Relaxed structures: Im-3m Ta(110) on F-43m AlSb(100)

15 cells of Ta(110) on 6 of AlSb(100), with [1-1-5] along [01-1]; the film is strained by +2.5% and −3.4% in the plane and +0.4% along its normal. The learned potential PET-MAD placed the film on the substrate, for up to three pairs of terminations. DFT then relaxed up to 6 Å on each side of the interface, with the rest of the substrate held and the rest of the film rigid, and the same atoms of each slab alone.

The interface (Al48Sb48Ta75), relaxed in r2SCAN+rVV10:
171
Lattice="0 8.7189 0 -13.0783 -4.3594 0 0 0 48" pbc="T T F"
Sb -11.163 0.012 7.371
Sb -6.259 0.012 7.377
Sb -2.444 0.012 7.371
Sb -10.618 4.371 7.377
Sb -6.804 4.372 7.371
Sb -1.899 4.371 7.377
Al -13.071 -4.32 8.11
Al -8.712 0.039 8.11
Al -4.352 4.399 8.11
Al -10.882 -2.166 8.957
Al -6.535 -2.17 8.958
Al -10.895 2.189 8.958
Al -6.523 2.194 8.957
Al -2.176 2.189 8.958
Al -2.163 6.553 8.957
Sb -13.068 -2.216 10.549
Sb -8.709 2.143 10.549
Sb -4.349 6.503 10.549
Sb -8.709 -2.142 10.555
Sb -13.069 2.217 10.555
Sb -4.35 2.217 10.555
Al -8.719 0 12.087
Al -4.359 0 12.087
Al 0 0 12.087
Al -8.719 4.359 12.087
Al -4.359 4.359 12.087
Al 0 4.359 12.087
Sb -10.899 0 13.629
Sb -6.539 0 13.629
Sb -2.18 0 13.629
Sb -10.899 4.359 13.629
Sb -6.539 4.359 13.629
Sb -2.18 4.359 13.629
Al -10.899 -2.18 15.17
Al -6.539 -2.18 15.17
Al -10.899 2.18 15.17
Al -6.539 2.18 15.17
Al -2.18 2.18 15.17
Al -2.18 6.539 15.17
Sb -8.719 -2.18 16.711
Sb -8.719 2.18 16.711
Sb -4.359 2.18 16.711
Sb 0 2.18 16.711
Sb -4.359 6.539 16.711
Sb 0 6.539 16.711
Al -8.719 0 18.252
Al -4.359 0 18.252
Al 0 0 18.252
Al -8.719 4.359 18.252
Al -4.359 4.359 18.252
Al 0 4.359 18.252
Sb -10.899 0 19.794
Sb -6.539 0 19.794
Sb -2.18 0 19.794
Sb -10.899 4.359 19.794
Sb -6.539 4.359 19.794
Sb -2.18 4.359 19.794
Al -10.899 -2.18 21.335
Al -6.539 -2.18 21.335
Al -10.899 2.18 21.335
Al -6.539 2.18 21.335
Al -2.18 2.18 21.335
Al -2.18 6.539 21.335
Sb -8.719 -2.18 22.876
Sb -8.719 2.18 22.876
Sb -4.359 2.18 22.876
Sb 0 2.18 22.876
Sb -4.359 6.539 22.876
Sb 0 6.539 22.876
Al -8.719 0 24.418
Al -4.359 0 24.418
Al 0 0 24.418
Al -8.719 4.359 24.418
Al -4.359 4.359 24.418
Al 0 4.359 24.418
Sb -10.903 -0.072 25.868
Sb -6.553 -0.196 25.958
Sb -2.2 0.283 25.954
Sb -10.903 4.202 25.983
Sb -6.538 4.212 26.004
Sb -2.136 4.535 25.953
Al -10.972 -2.276 27.37
Al -2.168 6.793 27.378
Al -10.908 2.01 27.556
Al -6.387 1.951 27.567
Al -2.127 2.461 27.608
Al -6.63 6.374 27.684
Sb -9.081 -1.453 29.038
Sb -4.251 6.61 29.004
Sb -12.975 -2.096 29.116
Sb -8.656 2.054 29.087
Sb -4.159 3.176 29.216
Sb -0.384 7.445 29.24
Al -5.106 0.5 29.437
Al -12.074 0.629 29.405
Al -8.041 4.741 29.439
Ta -10.476 -3.059 31.353
Ta -2.655 -0.482 31.407
Ta -9.693 0.186 31.361
Ta -0.045 0.453 31.412
Ta -11.436 2.471 31.444
Ta -1.852 2.749 31.368
Ta -3.56 5.043 31.426
Ta -7.863 -2.204 31.547
Ta -7.038 0.962 31.488
Ta -6.157 4.184 31.475
Ta -0.97 5.836 31.501
Ta -5.285 -1.293 31.55
Ta -12.286 -0.783 31.592
Ta -8.819 3.368 31.606
Ta -4.416 1.8 31.681
Ta -10.112 -1.475 33.736
Ta -2.241 1.127 33.746
Ta -10.976 4.061 33.746
Ta -12.703 -2.368 33.814
Ta -7.489 -0.595 33.801
Ta -11.837 0.867 33.798
Ta -9.242 1.714 33.797
Ta -6.607 2.594 33.788
Ta -3.981 3.473 33.835
Ta -1.383 4.311 33.791
Ta -8.353 4.938 33.835
Ta -5.73 5.77 33.798
Ta -3.101 6.662 33.771
Ta -0.514 7.52 33.756
Ta -4.865 0.235 33.87
Ta -10.534 -3.078 36.141
Ta -7.918 -2.206 36.141
Ta -5.302 -1.334 36.141
Ta -12.277 -0.752 36.141
Ta -2.687 -0.462 36.141
Ta -9.662 0.119 36.141
Ta -0.071 0.41 36.141
Ta -7.046 0.991 36.141
Ta -4.43 1.863 36.141
Ta -11.406 2.444 36.141
Ta -1.815 2.735 36.141
Ta -8.79 3.316 36.141
Ta -6.174 4.188 36.141
Ta -3.559 5.06 36.141
Ta -0.943 5.932 36.141
Ta -12.713 -2.351 38.51
Ta -10.097 -1.48 38.51
Ta -7.481 -0.608 38.51
Ta -4.865 0.264 38.51
Ta -11.841 0.846 38.51
Ta -2.25 1.136 38.51
Ta -9.225 1.717 38.51
Ta -6.609 2.589 38.51
Ta -3.994 3.461 38.51
Ta -10.969 4.042 38.51
Ta -1.378 4.333 38.51
Ta -8.353 4.914 38.51
Ta -5.737 5.786 38.51
Ta -3.122 6.658 38.51
Ta -0.506 7.53 38.51
Ta -10.531 -3.078 40.724
Ta -7.915 -2.206 40.724
Ta -5.3 -1.334 40.724
Ta -12.275 -0.753 40.724
Ta -2.684 -0.462 40.724
Ta -9.659 0.119 40.724
Ta -0.068 0.409 40.724
Ta -7.043 0.991 40.724
Ta -4.428 1.863 40.724
Ta -11.403 2.444 40.724
Ta -1.812 2.734 40.724
Ta -8.787 3.316 40.724
Ta -6.171 4.188 40.724
Ta -3.556 5.06 40.724
Ta -0.94 5.931 40.724

The strained slab of Im-3m Ta(110) alone (Ta75), relaxed in r2SCAN+rVV10:
75
Lattice="0 8.7189 0 -13.0783 -4.3594 0 0 0 22.4" pbc="T T F"
Ta -10.528 -3.081 6.604
Ta -7.913 -2.209 6.604
Ta -5.297 -1.338 6.604
Ta -12.272 -0.756 6.604
Ta -2.681 -0.465 6.604
Ta -9.656 0.116 6.604
Ta -0.066 0.407 6.604
Ta -7.041 0.988 6.604
Ta -4.425 1.86 6.604
Ta -11.4 2.441 6.604
Ta -1.81 2.732 6.604
Ta -8.785 3.313 6.604
Ta -6.169 4.185 6.604
Ta -3.553 5.057 6.604
Ta -0.938 5.929 6.604
Ta -12.708 -2.354 8.859
Ta -10.092 -1.482 8.858
Ta -7.477 -0.61 8.859
Ta -4.861 0.262 8.859
Ta -11.836 0.843 8.858
Ta -2.245 1.134 8.859
Ta -9.22 1.715 8.859
Ta -6.605 2.586 8.859
Ta -3.989 3.458 8.859
Ta -10.964 4.04 8.859
Ta -1.373 4.33 8.858
Ta -8.348 4.912 8.858
Ta -5.733 5.783 8.859
Ta -3.117 6.656 8.858
Ta -0.501 7.527 8.859
Ta -10.529 -3.081 11.202
Ta -7.913 -2.209 11.202
Ta -5.297 -1.337 11.202
Ta -12.272 -0.756 11.202
Ta -2.682 -0.465 11.202
Ta -9.657 0.116 11.202
Ta -0.066 0.407 11.202
Ta -7.041 0.988 11.202
Ta -4.425 1.86 11.202
Ta -11.401 2.441 11.202
Ta -1.81 2.732 11.202
Ta -8.785 3.313 11.202
Ta -6.169 4.185 11.202
Ta -3.554 5.057 11.202
Ta -0.938 5.929 11.202
Ta -12.707 -2.355 13.571
Ta -10.092 -1.483 13.571
Ta -7.476 -0.611 13.571
Ta -4.861 0.261 13.571
Ta -11.836 0.842 13.571
Ta -2.245 1.133 13.571
Ta -9.22 1.714 13.571
Ta -6.604 2.586 13.571
Ta -3.989 3.458 13.571
Ta -10.964 4.039 13.571
Ta -1.373 4.33 13.571
Ta -8.348 4.911 13.571
Ta -5.732 5.783 13.571
Ta -3.117 6.655 13.571
Ta -0.501 7.527 13.571
Ta -10.526 -3.081 15.786
Ta -7.91 -2.209 15.786
Ta -5.295 -1.338 15.786
Ta -12.27 -0.756 15.786
Ta -2.679 -0.466 15.786
Ta -9.654 0.116 15.786
Ta -0.063 0.406 15.786
Ta -7.038 0.988 15.786
Ta -4.423 1.859 15.786
Ta -11.398 2.441 15.786
Ta -1.807 2.731 15.786
Ta -8.782 3.313 15.786
Ta -6.166 4.184 15.786
Ta -3.551 5.056 15.786
Ta -0.935 5.928 15.786

The interface (Al48Sb48Ta75), relaxed in r2SCAN+rVV10:
171
Lattice="0 8.7189 0 -13.0783 -4.3594 0 0 0 50.4" pbc="T T F"
Sb -10.994 0.003 7.68
Sb -2.275 0.003 7.68
Sb -6.635 4.363 7.68
Al -10.886 -1.546 9.694
Al -10.882 1.557 9.688
Al -2.163 1.557 9.688
Al -6.527 2.814 9.694
Al -6.522 5.917 9.688
Al -2.167 7.173 9.694
Sb -13.065 -2.179 11.089
Sb -8.702 -2.163 11.083
Sb -13.061 2.196 11.083
Sb -8.706 2.181 11.089
Sb -4.342 2.196 11.083
Sb -4.346 6.54 11.089
Al -13.058 -4.353 12.646
Al -8.699 0.006 12.646
Al -4.381 0.01 12.634
Al -8.741 4.369 12.634
Al -4.339 4.366 12.646
Al -0.022 4.369 12.634
Sb -10.899 0 14.174
Sb -6.539 0 14.174
Sb -2.18 0 14.174
Sb -10.899 4.359 14.174
Sb -6.539 4.359 14.174
Sb -2.18 4.359 14.174
Al -10.899 -2.18 15.715
Al -6.539 -2.18 15.715
Al -10.899 2.18 15.715
Al -6.539 2.18 15.715
Al -2.18 2.18 15.715
Al -2.18 6.539 15.715
Sb -8.719 -2.18 17.256
Sb -8.719 2.18 17.256
Sb -4.359 2.18 17.256
Sb 0 2.18 17.256
Sb -4.359 6.539 17.256
Sb 0 6.539 17.256
Al -8.719 0 18.798
Al -4.359 0 18.798
Al 0 0 18.798
Al -8.719 4.359 18.798
Al -4.359 4.359 18.798
Al 0 4.359 18.798
Sb -10.899 0 20.339
Sb -6.539 0 20.339
Sb -2.18 0 20.339
Sb -10.899 4.359 20.339
Sb -6.539 4.359 20.339
Sb -2.18 4.359 20.339
Al -10.899 -2.18 21.88
Al -6.539 -2.18 21.88
Al -10.899 2.18 21.88
Al -6.539 2.18 21.88
Al -2.18 2.18 21.88
Al -2.18 6.539 21.88
Sb -8.719 -2.18 23.422
Sb -8.719 2.18 23.422
Sb -4.359 2.18 23.422
Sb 0 2.18 23.422
Sb -4.359 6.539 23.422
Sb 0 6.539 23.422
Al -8.719 0 24.963
Al -4.359 0 24.963
Al 0 0 24.963
Al -8.719 4.359 24.963
Al -4.359 4.359 24.963
Al 0 4.359 24.963
Sb -10.899 0 26.504
Sb -6.539 0 26.504
Sb -2.18 0 26.504
Sb -10.899 4.359 26.504
Sb -6.539 4.359 26.504
Sb -2.18 4.359 26.504
Al -10.928 -2.212 28.015
Al -6.672 2.138 28.046
Al -10.914 2.189 28.046
Al -2.13 2.213 28.013
Al -2.193 6.528 28.066
Al -6.393 6.585 28.052
Sb -8.678 -1.975 29.446
Sb -4.385 1.953 29.423
Sb -13.067 -2.189 29.616
Sb -0.002 6.523 29.609
Sb -8.842 2.058 29.722
Sb -4.26 6.635 29.775
Al -12.584 -0.004 31.139
Al -0.455 -0.022 31.131
Al -9.743 -0.146 31.202
Al -3.297 0.159 31.203
Sb -2.968 4.248 31.39
Sb -10.002 4.403 31.377
Sb -6.541 -0.023 31.506
Al -5.782 3.095 31.462
Al -7.179 5.597 31.451
Ta -13.039 2.16 33.309
Ta -12.128 -3.347 33.47
Ta -9.524 -2.424 33.476
Ta -11.281 -0.164 33.499
Ta -1.73 0.116 33.501
Ta -3.478 2.375 33.489
Ta -0.868 3.277 33.478
Ta -7.833 3.868 33.514
Ta -5.153 4.811 33.526
Ta -4.377 -0.805 33.589
Ta -8.634 0.747 33.606
Ta -6.958 -1.669 33.735
Ta -6.043 1.608 33.72
Ta -10.482 2.881 33.653
Ta -2.513 5.785 33.656
Ta -11.749 -1.781 35.829
Ta -1.252 1.725 35.834
Ta -12.605 3.753 35.795
Ta -0.396 4.913 35.795
Ta -9.146 -0.899 35.878
Ta -3.856 0.842 35.877
Ta -10.891 1.405 35.897
Ta -8.266 2.323 35.895
Ta -5.609 3.202 35.897
Ta -2.973 4.029 35.854
Ta -10.028 4.637 35.85
Ta -7.392 5.46 35.9
Ta -4.736 6.348 35.895
Ta -2.111 7.261 35.897
Ta -6.503 -0.024 35.967
Ta -12.167 -3.37 38.213
Ta -9.552 -2.498 38.213
Ta -6.936 -1.626 38.213
Ta -4.321 -0.754 38.213
Ta -11.296 -0.173 38.213
Ta -1.705 0.118 38.213
Ta -8.68 0.699 38.213
Ta -6.064 1.571 38.213
Ta -13.039 2.152 38.213
Ta -3.449 2.443 38.213
Ta -10.424 3.024 38.213
Ta -0.833 3.315 38.213
Ta -7.808 3.896 38.213
Ta -5.192 4.768 38.213
Ta -2.577 5.64 38.213
Ta -11.731 -1.772 40.583
Ta -9.115 -0.9 40.583
Ta -6.499 -0.028 40.583
Ta -3.884 0.844 40.583
Ta -10.859 1.425 40.583
Ta -1.268 1.716 40.583
Ta -8.243 2.297 40.583
Ta -5.627 3.169 40.583
Ta -12.602 3.75 40.583
Ta -3.012 4.041 40.583
Ta -9.987 4.622 40.583
Ta -0.396 4.913 40.583
Ta -7.371 5.494 40.583
Ta -4.755 6.366 40.583
Ta -2.14 7.238 40.583
Ta -12.165 -3.37 42.797
Ta -9.549 -2.498 42.797
Ta -6.933 -1.626 42.797
Ta -4.318 -0.755 42.797
Ta -11.293 -0.173 42.797
Ta -1.702 0.117 42.797
Ta -8.677 0.699 42.797
Ta -6.061 1.57 42.797
Ta -13.036 2.152 42.797
Ta -3.446 2.442 42.797
Ta -10.421 3.024 42.797
Ta -0.83 3.314 42.797
Ta -7.805 3.896 42.797
Ta -5.189 4.768 42.797
Ta -2.574 5.639 42.797
